Relaxed structures from a DFT study of HNMe2 adsorbed on chlorinated monoclinic HfO2(-111), with 2.3 terminal Cl and 6.9 bridging Cl per nm²

They can include metastable forms and reference structures, such as a clean host or a free molecule. Learned potentials proposed many of the starting structures, and made any amorphous part.

A slab (C2Cl24H7Hf36NO60), relaxed in r2SCAN+rVV10 with the first 42 atoms held:
130
Lattice="11.8704 0 0 -4.9449 11.0328 0 0 0 32" pbc="T T F"
Cl 4.511 2.11 5
Cl -1.092 5.788 5.001
Cl 5.171 9.465 5
Cl -0.351 2.509 5.469
Cl 5.913 6.187 5.468
Cl 0.31 9.863 5.469
Cl 7.944 3.608 5.684
Cl 2.34 7.286 5.684
Cl -3.265 10.963 5.684
Cl 7.888 0.628 5.99
Cl 2.283 4.305 5.99
Cl -3.322 7.982 5.99
O 10.39 0.469 7.192
Hf 9.594 2.335 7.177
O 4.785 4.146 7.191
Hf 3.989 6.012 7.177
O -0.821 7.824 7.192
Hf -1.616 9.69 7.177
Hf 3.752 2.41 7.281
Hf -1.853 6.087 7.281
Hf 4.412 9.765 7.281
O 4.139 0.48 7.472
O -1.466 4.158 7.473
O 4.799 7.835 7.473
Hf 6.124 0.074 7.667
Hf 0.519 3.752 7.667
Hf 6.784 7.429 7.666
O 1.78 2.051 7.759
O 8.045 5.729 7.76
O 2.44 9.406 7.759
Hf 0.452 0.42 7.875
Hf 6.717 4.098 7.874
Hf 1.112 7.775 7.874
O 5.896 2.092 8.122
O 0.29 5.77 8.122
O 6.556 9.447 8.122
O -0.585 2.196 8.509
O 5.681 5.873 8.509
O 0.076 9.551 8.509
O 8.383 2.891 8.671
O 2.777 6.569 8.671
O -2.828 10.246 8.671
O 3.76 2.921 9.389
O -1.844 6.599 9.388
O 4.421 10.277 9.383
O 6.622 0.191 9.748
O 1.022 3.867 9.747
O 7.282 7.545 9.746
O 0.23 0.291 9.986
O 6.494 3.969 9.984
O 0.888 7.644 9.988
Hf 5.44 2.032 10.279
Hf -0.164 5.712 10.284
Hf 6.1 9.385 10.279
O -1.409 4.087 10.444
O 4.848 7.764 10.447
O 4.193 0.409 10.45
Hf -0.271 2.314 10.625
Hf 5.99 5.993 10.622
Hf 0.382 9.676 10.638
Hf 8.532 3.485 10.659
Hf 2.92 7.154 10.666
Hf -2.681 10.835 10.672
O 9.674 1.693 10.832
O 4.065 5.367 10.83
O -1.538 9.046 10.837
Hf 8.43 0.061 10.971
Hf 2.822 3.736 10.982
Hf -2.781 7.417 10.977
O 1.757 1.818 11.299
O 8.02 5.502 11.29
O 2.407 9.178 11.292
O 7.243 1.916 11.5
O 1.633 5.581 11.519
O -3.971 9.266 11.505
O 4.495 2.833 11.886
O -1.107 6.519 11.885
O 5.153 10.189 11.877
O -0.118 2.909 12.643
O 6.143 6.588 12.64
O 8.86 3.599 12.74
O 3.237 7.26 12.75
O 0.513 10.253 12.674
O -2.355 10.941 12.759
O 7.982 0.006 13.128
O 2.377 3.67 13.149
O -3.227 7.362 13.139
Hf 1.552 1.668 13.418
Hf 7.815 5.362 13.407
Hf 2.198 9.038 13.406
O 0.195 0.063 13.482
Hf 7.743 2.031 13.539
O 6.479 3.75 13.482
O 0.868 7.409 13.512
Hf 2.129 5.695 13.57
Hf -3.482 9.384 13.558
O 9.721 1.626 13.811
O 4.113 5.292 13.81
O -1.5 8.981 13.86
Hf 4.508 3.36 13.976
Hf -1.105 7.05 13.992
Hf 5.152 10.724 13.977
Hf -1.352 3.449 14.134
O -2.144 5.313 14.128
Hf 4.905 7.122 14.131
O 4.109 8.985 14.118
O 3.461 1.623 14.154
Hf -0.692 10.794 14.224
Cl 6.021 1.47 15.197
Cl 6.628 8.806 15.237
Cl 0.385 5.143 15.266
Cl 0.305 2.172 15.608
Cl 6.58 5.84 15.602
Cl 1.042 9.519 15.61
Cl 8.59 3.259 15.808
Cl 3.001 6.912 15.823
Cl -2.745 10.611 15.766
Cl 3.819 3.657 16.3
Cl -1.793 7.332 16.311
Cl 4.464 11.017 16.291
N 4.525 0.461 17.703
H 3.716 1.074 17.728
H 5.751 2.161 17.85
H -1.565 9.757 18.031
H 6.584 0.609 18.057
C 5.668 1.163 18.278
H 0.158 9.6 18.364
C -0.7 10.27 18.446
H 5.59 1.264 19.37
H -0.876 10.458 19.515

A slab (C2Cl24H7Hf36NO60), relaxed in r2SCAN+rVV10 with the first 42 atoms held:
130
Lattice="11.8704 0 0 -4.9449 11.0328 0 0 0 32" pbc="T T F"
Cl 4.511 2.11 5
Cl -1.092 5.788 5.001
Cl 5.171 9.465 5
Cl -0.351 2.509 5.469
Cl 5.913 6.187 5.468
Cl 0.31 9.863 5.469
Cl 7.944 3.608 5.684
Cl 2.34 7.286 5.684
Cl -3.265 10.963 5.684
Cl 7.888 0.628 5.99
Cl 2.283 4.305 5.99
Cl -3.322 7.982 5.99
O 10.39 0.469 7.192
Hf 9.594 2.335 7.177
O 4.785 4.146 7.191
Hf 3.989 6.012 7.177
O -0.821 7.824 7.192
Hf -1.616 9.69 7.177
Hf 3.752 2.41 7.281
Hf -1.853 6.087 7.281
Hf 4.412 9.765 7.281
O 4.139 0.48 7.472
O -1.466 4.158 7.473
O 4.799 7.835 7.473
Hf 6.124 0.074 7.667
Hf 0.519 3.752 7.667
Hf 6.784 7.429 7.666
O 1.78 2.051 7.759
O 8.045 5.729 7.76
O 2.44 9.406 7.759
Hf 0.452 0.42 7.875
Hf 6.717 4.098 7.874
Hf 1.112 7.775 7.874
O 5.896 2.092 8.122
O 0.29 5.77 8.122
O 6.556 9.447 8.122
O -0.585 2.196 8.509
O 5.681 5.873 8.509
O 0.076 9.551 8.509
O 8.383 2.891 8.671
O 2.777 6.569 8.671
O -2.828 10.246 8.671
O 3.761 2.921 9.389
O -1.845 6.599 9.388
O 4.421 10.277 9.384
O 6.623 0.192 9.748
O 1.022 3.867 9.747
O 7.282 7.544 9.746
O 0.229 0.291 9.986
O 6.494 3.968 9.984
O 0.888 7.644 9.988
Hf 5.441 2.031 10.28
Hf -0.165 5.712 10.284
Hf 6.101 9.385 10.279
O 4.193 0.41 10.448
O -1.41 4.087 10.446
O 4.849 7.764 10.447
Hf -0.271 2.314 10.625
Hf 5.991 5.992 10.622
Hf 0.382 9.676 10.636
Hf 8.531 3.483 10.661
Hf 2.921 7.154 10.666
Hf -2.682 10.835 10.671
O 9.674 1.692 10.832
O 4.066 5.366 10.83
O -1.538 9.046 10.833
Hf 8.43 0.061 10.973
Hf 2.822 3.736 10.981
Hf -2.781 7.417 10.978
O 1.756 1.819 11.298
O 8.02 5.5 11.291
O 2.408 9.178 11.293
O 7.243 1.916 11.504
O 1.633 5.581 11.518
O -3.971 9.266 11.504
O 4.495 2.832 11.887
O -1.109 6.518 11.884
O 5.153 10.19 11.877
O -0.118 2.909 12.644
O 6.142 6.586 12.639
O 8.859 3.597 12.744
O 3.237 7.26 12.749
O 0.517 10.259 12.668
O -2.355 10.945 12.756
O 7.981 0.006 13.131
O 2.377 3.67 13.149
O -3.231 7.359 13.141
Hf 1.552 1.669 13.417
Hf 7.816 5.362 13.408
Hf 2.197 9.037 13.406
O 0.196 0.063 13.483
Hf 7.743 2.03 13.546
O 6.478 3.746 13.488
O 0.868 7.407 13.508
Hf 2.128 5.696 13.568
Hf -3.48 9.382 13.56
O 9.721 1.626 13.813
O 4.112 5.293 13.811
O -1.495 8.977 13.83
Hf 4.507 3.361 13.976
Hf -1.104 7.05 13.994
Hf 5.153 10.723 13.977
Hf -1.35 3.448 14.137
O -2.143 5.312 14.129
Hf 4.905 7.123 14.131
O 4.109 8.986 14.114
O 3.46 1.625 14.162
Hf -0.696 10.793 14.213
Cl 6.022 1.472 15.22
Cl 6.625 8.809 15.238
Cl 0.388 5.138 15.266
Cl 0.311 2.165 15.61
Cl 6.583 5.844 15.601
Cl 1.016 9.512 15.603
Cl 8.595 3.26 15.812
Cl 2.997 6.921 15.819
Cl -2.726 10.581 15.759
Cl 3.829 3.682 16.304
Cl -1.779 7.346 16.31
Cl 4.454 11.015 16.289
H 4.623 1.649 17.587
H 6.636 0.395 17.793
N 4.546 0.652 17.76
H 2.515 0.947 18.181
C 5.762 0.174 18.406
H 0.758 10.123 18.529
C 3.377 0.43 18.602
H -1.794 10.394 18.642
H 5.916 0.617 19.401
H 3.525 0.785 19.632

A slab (C2Cl24H7Hf36NO60), relaxed in r2SCAN+rVV10 with the first 42 atoms held:
130
Lattice="11.8704 0 0 -4.9449 11.0328 0 0 0 32" pbc="T T F"
Cl 4.511 2.11 5
Cl -1.092 5.788 5.001
Cl 5.171 9.465 5
Cl -0.351 2.509 5.469
Cl 5.913 6.187 5.468
Cl 0.31 9.863 5.469
Cl 7.944 3.608 5.684
Cl 2.34 7.286 5.684
Cl -3.265 10.963 5.684
Cl 7.888 0.628 5.99
Cl 2.283 4.305 5.99
Cl -3.322 7.982 5.99
O 10.39 0.469 7.192
Hf 9.594 2.335 7.177
O 4.785 4.146 7.191
Hf 3.989 6.012 7.177
O -0.821 7.824 7.192
Hf -1.616 9.69 7.177
Hf 3.752 2.41 7.281
Hf -1.853 6.087 7.281
Hf 4.412 9.765 7.281
O 4.139 0.48 7.472
O -1.466 4.158 7.473
O 4.799 7.835 7.473
Hf 6.124 0.074 7.667
Hf 0.519 3.752 7.667
Hf 6.784 7.429 7.666
O 1.78 2.051 7.759
O 8.045 5.729 7.76
O 2.44 9.406 7.759
Hf 0.452 0.42 7.875
Hf 6.717 4.098 7.874
Hf 1.112 7.775 7.874
O 5.896 2.092 8.122
O 0.29 5.77 8.122
O 6.556 9.447 8.122
O -0.585 2.196 8.509
O 5.681 5.873 8.509
O 0.076 9.551 8.509
O 8.383 2.891 8.671
O 2.777 6.569 8.671
O -2.828 10.246 8.671
O 3.761 2.921 9.389
O -1.845 6.599 9.388
O 4.421 10.277 9.384
O 6.623 0.192 9.748
O 1.022 3.867 9.747
O 7.282 7.544 9.746
O 0.229 0.291 9.986
O 6.494 3.968 9.984
O 0.889 7.644 9.988
Hf 5.441 2.031 10.28
Hf -0.165 5.712 10.284
Hf 6.101 9.385 10.279
O 4.193 0.41 10.449
O -1.41 4.087 10.446
O 4.849 7.764 10.448
Hf -0.271 2.314 10.625
Hf 5.991 5.992 10.622
Hf 0.382 9.676 10.635
Hf 8.531 3.483 10.661
Hf 2.921 7.154 10.666
Hf -2.681 10.835 10.671
O 9.674 1.692 10.832
O 4.066 5.366 10.83
O -1.538 9.046 10.834
Hf 8.43 0.061 10.973
Hf 2.822 3.736 10.981
Hf -2.78 7.417 10.978
O 1.757 1.819 11.298
O 8.02 5.5 11.291
O 2.409 9.178 11.293
O 7.243 1.916 11.504
O 1.633 5.581 11.518
O -3.97 9.266 11.505
O 4.495 2.833 11.887
O -1.108 6.518 11.885
O 5.154 10.19 11.878
O -0.118 2.909 12.645
O 6.142 6.585 12.64
O 8.859 3.597 12.744
O 3.238 7.26 12.749
O 0.518 10.259 12.668
O -2.355 10.945 12.756
O 7.981 0.006 13.131
O 2.378 3.67 13.149
O -3.23 7.359 13.141
Hf 1.553 1.669 13.417
Hf 7.816 5.362 13.408
Hf 2.198 9.037 13.406
O 0.197 0.063 13.484
Hf 7.743 2.03 13.546
O 6.478 3.746 13.488
O 0.869 7.407 13.508
Hf 2.128 5.696 13.568
Hf -3.479 9.383 13.56
O 9.722 1.626 13.813
O 4.112 5.292 13.812
O -1.494 8.978 13.831
Hf 4.508 3.361 13.976
Hf -1.104 7.05 13.993
Hf 5.154 10.723 13.977
Hf -1.35 3.448 14.136
O -2.143 5.312 14.13
Hf 4.906 7.123 14.131
O 4.11 8.986 14.115
O 3.461 1.625 14.159
Hf -0.695 10.793 14.211
Cl 6.021 1.473 15.22
Cl 6.627 8.809 15.239
Cl 0.388 5.139 15.266
Cl 0.311 2.166 15.61
Cl 6.584 5.844 15.601
Cl 1.019 9.513 15.602
Cl 8.595 3.26 15.812
Cl 2.997 6.92 15.82
Cl -2.722 10.584 15.76
Cl 3.828 3.678 16.305
Cl -1.778 7.347 16.31
Cl 4.457 11.015 16.29
H 4.619 1.638 17.606
H 6.67 0.435 17.775
N 4.573 0.637 17.772
H 2.539 0.866 18.223
C 5.81 0.19 18.399
H 0.837 10.137 18.519
C 3.421 0.368 18.624
H -1.718 10.325 18.648
H 5.965 0.634 19.393
H 3.572 0.71 19.658
